Relaxed structures: Pm-3m MgAg(100) on P213 CoSi(100)

9 cells of MgAg(100) on 5 of CoSi(100), with [001] along [012]; the film is strained by −0.7% and −0.7% in the plane and +1.2% along its normal. The learned potential PET-MAD placed the film on the substrate, for up to three pairs of terminations. DFT then relaxed up to 6 Å on each side of the interface, with the rest of the substrate held and the rest of the film rigid, and the same atoms of each slab alone.

The interface (36 Ag, 60 Co, 36 Mg and 60 Si atoms), relaxed in r2SCAN+rVV10:
192
Lattice="4.3759 8.7518 0 -8.7518 4.3759 0 0 0 38.4" pbc="T T F"
Si -1.705 2.561 6.591
Si -6.081 6.937 6.591
Si -1.705 6.937 6.591
Si 2.671 6.937 6.591
Si -1.705 11.313 6.591
Co 0.474 1.757 6.657
Co -3.902 6.132 6.657
Co 0.473 6.132 6.657
Co -3.902 10.508 6.657
Co 0.474 10.508 6.657
Si -3.958 3.941 7.234
Si 0.418 3.941 7.234
Si -3.958 8.317 7.234
Si 0.418 8.317 7.234
Si -3.958 12.693 7.234
Co -6.108 4.793 7.466
Co -1.732 4.793 7.466
Co -6.108 9.169 7.466
Co -1.732 9.169 7.466
Co 2.644 9.169 7.466
Si -0.408 1.772 8.733
Co -2.637 2.651 8.746
Si -4.784 6.148 8.733
Si -0.408 6.148 8.733
Co -7.013 7.027 8.746
Co -2.637 7.027 8.746
Co 1.739 7.027 8.746
Si -4.784 10.524 8.733
Si -0.408 10.524 8.733
Co -2.637 11.402 8.746
Si -6.983 4.781 9.547
Si -2.607 4.781 9.547
Si 1.769 4.781 9.547
Si -2.607 9.157 9.547
Si 1.769 9.157 9.547
Co -4.836 3.902 9.627
Co -0.46 3.902 9.627
Co -4.836 8.278 9.627
Co -0.46 8.278 9.627
Co 3.916 8.278 9.627
Co 0.455 1.722 10.879
Si -1.78 2.591 10.92
Co -3.921 6.098 10.879
Co 0.455 6.098 10.879
Si -6.156 6.967 10.92
Si -1.78 6.967 10.92
Si 2.596 6.967 10.92
Co -3.921 10.474 10.879
Co 0.455 10.474 10.879
Si -1.78 11.343 10.92
Si -3.966 3.966 11.734
Si 0.41 3.966 11.734
Si -3.966 8.342 11.734
Si 0.41 8.342 11.734
Si -3.966 12.718 11.734
Co -6.108 4.832 11.78
Co -1.732 4.832 11.78
Co -6.108 9.207 11.78
Co -1.732 9.207 11.78
Co 2.644 9.207 11.78
Si -0.41 1.778 13.102
Co -2.644 2.644 13.056
Si -4.786 6.154 13.102
Si -0.41 6.154 13.102
Co -7.019 7.019 13.056
Co -2.644 7.019 13.056
Co 1.732 7.019 13.056
Si -4.786 10.53 13.102
Si -0.41 10.53 13.102
Co -2.644 11.395 13.056
Si -6.972 4.785 13.918
Si -2.601 4.783 13.919
Si 1.772 4.779 13.912
Si -2.602 9.153 13.911
Si 1.78 9.158 13.917
Co -4.831 3.919 13.963
Co -0.463 3.914 13.966
Co -4.834 8.29 13.964
Co -0.456 8.289 13.969
Co 3.924 8.297 13.964
Co 0.462 1.723 15.25
Co 0.459 6.089 15.241
Co -3.912 10.465 15.234
Co 0.463 10.462 15.239
Si -1.778 2.591 15.303
Co -3.921 6.086 15.251
Si -6.145 6.968 15.311
Si -1.781 6.965 15.304
Si 2.611 6.979 15.288
Si -1.759 11.334 15.284
Si 0.383 3.947 16.122
Si -3.984 3.952 16.116
Co -6.106 4.832 16.147
Si -3.991 8.332 16.121
Si 0.405 8.349 16.113
Co -6.116 9.216 16.118
Co -1.75 9.194 16.124
Si -3.966 12.715 16.106
Co -1.747 4.818 16.159
Co 2.641 9.217 16.158
Co -2.68 2.621 17.427
Co -7.039 7.019 17.432
Co -2.699 6.981 17.436
Co 1.736 7.035 17.39
Co -2.643 11.355 17.377
Si -0.427 6.131 17.528
Si -0.441 1.795 17.572
Si -4.786 10.531 17.58
Si -0.429 10.464 17.642
Si -4.849 6.144 17.675
Si 1.657 4.879 18.159
Co -0.524 8.254 18.219
Si -2.664 9.117 18.238
Co -4.874 3.895 18.273
Si -7.022 4.763 18.255
Si -2.72 4.808 18.268
Co 3.937 8.333 18.259
Co -4.933 8.368 18.278
Si 1.718 9.165 18.333
Co -0.516 3.955 18.364
Mg -2.869 11.152 19.956
Mg -2.797 2.898 20.136
Mg 2.643 7.089 20.093
Mg -0.909 5.902 20.206
Mg -3.698 7.366 20.205
Mg 0.048 1.338 20.274
Mg 1.903 3.893 20.452
Mg -0.073 8.915 20.539
Mg -5.451 4.757 20.563
Ag -0.552 3.619 21.831
Ag -4.736 9.619 21.778
Ag 2.296 9.461 21.938
Ag -3.205 5.194 22.001
Ag -0.611 11.121 21.988
Ag 0.905 6.62 22.131
Ag -1.956 7.908 22.199
Ag -3.452 12.483 22.177
Ag -6.577 6.444 22.283
Mg -2.725 2.94 23.593
Mg 1.667 4.412 23.613
Mg -4.252 7.324 23.577
Mg 3.102 7.286 23.627
Mg -2.718 10.212 23.614
Mg 0.037 1.495 23.702
Mg -5.576 4.399 23.73
Mg -1.197 5.777 23.718
Mg 0.201 8.827 23.686
Ag -0.543 3.665 25.285
Ag -3.46 5.124 25.285
Ag -6.377 6.583 25.285
Ag 0.916 6.583 25.285
Ag -2.001 8.041 25.285
Ag -4.919 9.5 25.285
Ag 2.375 9.5 25.285
Ag -0.543 10.959 25.285
Ag -3.46 12.417 25.285
Mg 0.187 1.477 26.948
Mg -2.731 2.936 26.948
Mg -5.648 4.395 26.948
Mg 1.645 4.395 26.948
Mg -1.272 5.853 26.948
Mg -4.189 7.312 26.948
Mg 3.104 7.312 26.948
Mg 0.187 8.771 26.948
Mg -2.731 10.229 26.948
Ag -0.544 3.667 28.582
Ag -3.461 5.125 28.582
Ag -6.378 6.584 28.582
Ag 0.915 6.584 28.582
Ag -2.003 8.043 28.582
Ag -4.92 9.501 28.582
Ag 2.373 9.501 28.582
Ag -0.544 10.96 28.582
Ag -3.461 12.418 28.582
Mg 0.186 1.477 30.263
Mg -2.732 2.935 30.263
Mg -5.649 4.394 30.263
Mg 1.644 4.394 30.263
Mg -1.273 5.853 30.263
Mg -4.19 7.311 30.263
Mg 3.103 7.311 30.263
Mg 0.186 8.77 30.263
Mg -2.732 10.228 30.263
Ag -0.544 3.665 31.837
Ag -3.461 5.124 31.837
Ag -6.378 6.582 31.837
Ag 0.915 6.582 31.837
Ag -2.002 8.041 31.837
Ag -4.92 9.5 31.837
Ag 2.374 9.5 31.837
Ag -0.544 10.958 31.837
Ag -3.461 12.417 31.837

The strained slab of Pm-3m MgAg(100) alone (36 Ag and 36 Mg atoms), relaxed in r2SCAN+rVV10:
72
Lattice="4.3759 8.7518 0 -8.7518 4.3759 0 0 0 25.6" pbc="T T F"
Mg 0.187 1.469 7.106
Mg -2.729 2.927 7.106
Mg -5.647 4.385 7.105
Mg 1.646 4.385 7.104
Mg -1.271 5.845 7.104
Mg -4.188 7.303 7.104
Mg 3.106 7.303 7.106
Mg 0.187 8.761 7.105
Mg -2.73 10.221 7.105
Ag -0.541 3.658 8.647
Ag -3.459 5.116 8.646
Ag -6.376 6.573 8.645
Ag 0.917 6.573 8.646
Ag -2.002 8.032 8.645
Ag -4.918 9.49 8.646
Ag 2.375 9.49 8.647
Ag -0.542 10.949 8.647
Ag -3.458 12.409 8.649
Mg 0.187 1.469 10.321
Mg -2.729 2.927 10.321
Mg -5.646 4.386 10.321
Mg 1.647 4.385 10.321
Mg -1.271 5.845 10.321
Mg -4.189 7.303 10.321
Mg 3.105 7.302 10.321
Mg 0.187 8.761 10.321
Mg -2.73 10.22 10.321
Ag -0.542 3.656 11.965
Ag -3.459 5.115 11.965
Ag -6.377 6.574 11.965
Ag 0.917 6.573 11.965
Ag -2.001 8.032 11.965
Ag -4.918 9.491 11.965
Ag 2.375 9.491 11.965
Ag -0.542 10.949 11.965
Ag -3.459 12.408 11.965
Mg 0.187 1.468 13.629
Mg -2.73 2.927 13.629
Mg -5.647 4.386 13.629
Mg 1.646 4.386 13.629
Mg -1.271 5.844 13.629
Mg -4.189 7.303 13.629
Mg 3.105 7.303 13.629
Mg 0.187 8.761 13.629
Mg -2.73 10.22 13.629
Ag -0.543 3.658 15.263
Ag -3.461 5.116 15.263
Ag -6.378 6.575 15.263
Ag 0.915 6.575 15.263
Ag -2.002 8.033 15.263
Ag -4.919 9.492 15.263
Ag 2.374 9.492 15.263
Ag -0.543 10.951 15.263
Ag -3.461 12.409 15.263
Mg 0.186 1.468 16.944
Mg -2.731 2.926 16.944
Mg -5.648 4.385 16.944
Mg 1.645 4.385 16.944
Mg -1.272 5.843 16.944
Mg -4.19 7.302 16.944
Mg 3.104 7.302 16.944
Mg 0.186 8.761 16.944
Mg -2.731 10.219 16.944
Ag -0.543 3.656 18.517
Ag -3.46 5.115 18.517
Ag -6.378 6.573 18.517
Ag 0.916 6.573 18.517
Ag -2.002 8.032 18.517
Ag -4.919 9.491 18.517
Ag 2.374 9.491 18.517
Ag -0.543 10.949 18.517
Ag -3.46 12.408 18.517

The interface (36 Ag, 60 Co, 36 Mg and 60 Si atoms), relaxed in r2SCAN+rVV10:
192
Lattice="4.3759 8.7518 0 -8.7518 4.3759 0 0 0 38.4" pbc="T T F"
Si -1.705 2.561 6.711
Si -6.081 6.937 6.711
Si -1.705 6.937 6.711
Si 2.671 6.937 6.711
Si -1.705 11.313 6.711
Co 0.474 1.757 6.777
Co -3.902 6.132 6.777
Co 0.473 6.132 6.777
Co -3.902 10.508 6.777
Co 0.474 10.508 6.777
Si -3.958 3.941 7.354
Si 0.418 3.941 7.354
Si -3.958 8.317 7.354
Si 0.418 8.317 7.354
Si -3.958 12.693 7.354
Co -6.108 4.793 7.587
Co -1.732 4.793 7.587
Co -6.108 9.169 7.587
Co -1.732 9.169 7.587
Co 2.644 9.169 7.587
Si -0.408 1.772 8.853
Co -2.637 2.651 8.866
Si -4.784 6.148 8.853
Si -0.408 6.148 8.853
Co -7.013 7.027 8.866
Co -2.637 7.027 8.866
Co 1.739 7.027 8.866
Si -4.784 10.524 8.853
Si -0.408 10.524 8.853
Co -2.637 11.402 8.866
Co -4.836 3.902 9.747
Co -0.46 3.902 9.747
Si -6.983 4.781 9.668
Si -2.607 4.781 9.668
Si 1.769 4.781 9.668
Co -4.836 8.278 9.747
Co -0.46 8.278 9.747
Co 3.916 8.278 9.747
Si -2.607 9.157 9.668
Si 1.769 9.157 9.668
Co 0.455 1.722 10.999
Si -1.78 2.591 11.04
Co -3.921 6.098 10.999
Co 0.455 6.098 10.999
Si -6.156 6.967 11.04
Si -1.78 6.967 11.04
Si 2.596 6.967 11.04
Co -3.921 10.474 10.999
Co 0.455 10.474 10.999
Si -1.78 11.343 11.04
Si -3.966 3.966 11.854
Si 0.41 3.966 11.854
Co -6.108 4.832 11.9
Co -1.732 4.832 11.9
Si -3.966 8.342 11.854
Si 0.41 8.342 11.854
Co -6.108 9.207 11.9
Co -1.732 9.207 11.9
Co 2.644 9.207 11.9
Si -3.966 12.718 11.854
Si -0.41 1.778 13.222
Co -2.644 2.644 13.177
Si -4.786 6.154 13.222
Si -0.41 6.154 13.222
Co -7.019 7.019 13.177
Co -2.644 7.019 13.177
Co 1.732 7.019 13.177
Si -4.786 10.53 13.222
Si -0.41 10.53 13.222
Co -2.644 11.395 13.177
Si -6.971 4.785 14.037
Si -2.598 4.782 14.035
Si 1.775 4.778 14.037
Si -2.595 9.151 14.035
Si 1.781 9.155 14.037
Co -4.832 3.918 14.084
Co -0.457 3.916 14.083
Co -4.836 8.289 14.093
Co -0.447 8.292 14.094
Co 3.919 8.29 14.087
Co 0.459 1.712 15.363
Si -1.766 2.587 15.418
Co -3.912 6.09 15.365
Co 0.464 6.09 15.365
Si -6.154 6.963 15.424
Si -1.766 6.978 15.417
Si 2.605 6.962 15.422
Co -3.914 10.454 15.351
Co 0.47 10.466 15.361
Si -1.769 11.339 15.397
Si -3.983 3.945 16.236
Si 0.379 3.947 16.243
Co -1.733 4.843 16.249
Si -3.964 12.716 16.217
Co -6.106 4.828 16.279
Si -3.992 8.338 16.25
Si 0.416 8.344 16.265
Co -6.148 9.193 16.267
Co -1.738 9.208 16.256
Co 2.637 9.201 16.26
Co -2.641 2.614 17.527
Co -7.064 6.965 17.542
Co -2.648 7.035 17.522
Co 1.732 6.962 17.538
Co -2.653 11.364 17.486
Si -0.43 10.546 17.638
Si -0.456 1.752 17.742
Si -4.803 6.156 17.679
Si -0.404 6.166 17.719
Si -4.768 10.476 17.658
Si -2.721 4.848 18.276
Co 3.919 8.259 18.324
Co -4.847 3.936 18.425
Co -0.568 3.972 18.392
Si 1.595 4.706 18.397
Si -7.051 4.764 18.423
Co -4.942 8.309 18.384
Co -0.441 8.393 18.393
Si 1.786 9.084 18.435
Si -2.656 9.192 18.414
Ag 2.733 6.061 20.099
Ag -1.452 6.813 20.126
Ag 0.47 10.481 20.113
Ag 0.684 2.53 20.193
Ag -2.453 11.578 20.195
Ag -5.27 5.92 20.271
Ag -2.485 4.176 20.56
Ag -3.763 8.571 20.633
Ag 3.623 8.664 20.733
Mg 1.073 7.937 21.418
Mg -0.044 4.93 21.575
Mg -1.538 9.391 21.838
Mg -6.017 7.996 21.928
Mg -1.599 2.094 21.975
Mg -4.662 3.596 21.965
Mg -7.338 5.03 22.081
Mg -3.151 6.384 22.142
Mg -4.378 10.838 22.159
Ag 1.931 5.853 23.408
Ag -0.782 7.163 23.461
Ag 0.584 10.03 23.512
Ag 0.582 2.913 23.551
Ag -2.267 4.24 23.578
Ag -3.737 8.628 23.621
Ag 3.406 8.656 23.588
Ag -5.273 5.758 23.69
Ag -2.261 11.555 23.663
Mg -1.596 2.092 25.234
Mg -4.513 3.551 25.234
Mg -7.431 5.009 25.234
Mg -0.137 5.009 25.234
Mg -3.055 6.468 25.234
Mg -5.972 7.927 25.234
Mg 1.321 7.927 25.234
Mg -1.596 9.385 25.234
Mg -4.513 10.844 25.234
Ag 0.592 2.821 26.897
Ag -2.325 4.28 26.897
Ag -5.243 5.739 26.897
Ag 2.05 5.739 26.897
Ag -0.867 7.197 26.897
Ag -3.784 8.656 26.897
Ag 3.509 8.656 26.897
Ag 0.592 10.115 26.897
Ag -2.325 11.573 26.897
Mg -1.596 2.091 28.517
Mg -4.513 3.55 28.517
Mg -7.43 5.008 28.517
Mg -0.137 5.008 28.517
Mg -3.055 6.467 28.517
Mg -5.972 7.926 28.517
Mg 1.321 7.926 28.517
Mg -1.596 9.384 28.517
Mg -4.513 10.843 28.517
Ag 0.592 2.822 30.199
Ag -2.325 4.281 30.199
Ag -5.243 5.739 30.199
Ag 2.05 5.739 30.199
Ag -0.867 7.198 30.199
Ag -3.784 8.656 30.199
Ag 3.509 8.656 30.199
Ag 0.592 10.115 30.199
Ag -2.325 11.574 30.199
Mg -1.596 2.092 31.767
Mg -4.513 3.55 31.767
Mg -7.431 5.009 31.767
Mg -0.138 5.009 31.767
Mg -3.055 6.468 31.767
Mg -5.972 7.926 31.767
Mg 1.321 7.926 31.767
Mg -1.596 9.385 31.767
Mg -4.513 10.843 31.767

The strained slab of Pm-3m MgAg(100) alone (36 Ag and 36 Mg atoms), relaxed in r2SCAN+rVV10:
72
Lattice="4.3759 8.7518 0 -8.7518 4.3759 0 0 0 25.6" pbc="T T F"
Ag 0.619 2.792 7.089
Ag -2.299 4.25 7.089
Ag -5.216 5.709 7.089
Ag 2.077 5.709 7.089
Ag -0.84 7.168 7.089
Ag -3.757 8.626 7.089
Ag 3.536 8.626 7.089
Ag 0.619 10.085 7.089
Ag -2.299 11.544 7.089
Mg -1.569 2.062 8.663
Mg -4.487 3.521 8.663
Mg -7.404 4.979 8.663
Mg -0.111 4.979 8.663
Mg -3.028 6.438 8.663
Mg -5.945 7.896 8.663
Mg 1.348 7.896 8.663
Mg -1.569 9.355 8.663
Mg -4.487 10.814 8.663
Ag 0.618 2.793 10.345
Ag -2.3 4.251 10.345
Ag -5.217 5.71 10.345
Ag 2.076 5.71 10.345
Ag -0.841 7.168 10.345
Ag -3.758 8.627 10.345
Ag 3.535 8.627 10.345
Ag 0.618 10.086 10.345
Ag -2.3 11.544 10.345
Mg -1.569 2.062 11.978
Mg -4.486 3.521 11.978
Mg -7.404 4.979 11.978
Mg -0.11 4.979 11.978
Mg -3.028 6.438 11.978
Mg -5.945 7.897 11.978
Mg 1.348 7.897 11.978
Mg -1.569 9.355 11.978
Mg -4.486 10.814 11.978
Ag 0.619 2.792 13.641
Ag -2.298 4.25 13.641
Ag -5.216 5.709 13.641
Ag 2.077 5.709 13.641
Ag -0.84 7.167 13.641
Ag -3.757 8.626 13.641
Ag 3.536 8.626 13.641
Ag 0.619 10.085 13.641
Ag -2.298 11.543 13.641
Mg -1.569 2.061 15.261
Mg -4.486 3.52 15.261
Mg -7.404 4.978 15.261
Mg -0.11 4.978 15.261
Mg -3.028 6.437 15.261
Mg -5.945 7.895 15.261
Mg 1.348 7.896 15.261
Mg -1.569 9.354 15.261
Mg -4.486 10.813 15.261
Ag 0.619 2.792 16.943
Ag -2.299 4.251 16.943
Ag -5.216 5.709 16.943
Ag 2.077 5.709 16.943
Ag -0.84 7.168 16.943
Ag -3.757 8.627 16.943
Ag 3.536 8.627 16.943
Ag 0.619 10.085 16.943
Ag -2.299 11.544 16.943
Mg -1.569 2.062 18.511
Mg -4.487 3.52 18.511
Mg -7.404 4.979 18.511
Mg -0.111 4.979 18.511
Mg -3.028 6.438 18.511
Mg -5.945 7.896 18.511
Mg 1.348 7.896 18.511
Mg -1.569 9.355 18.511
Mg -4.487 10.813 18.511
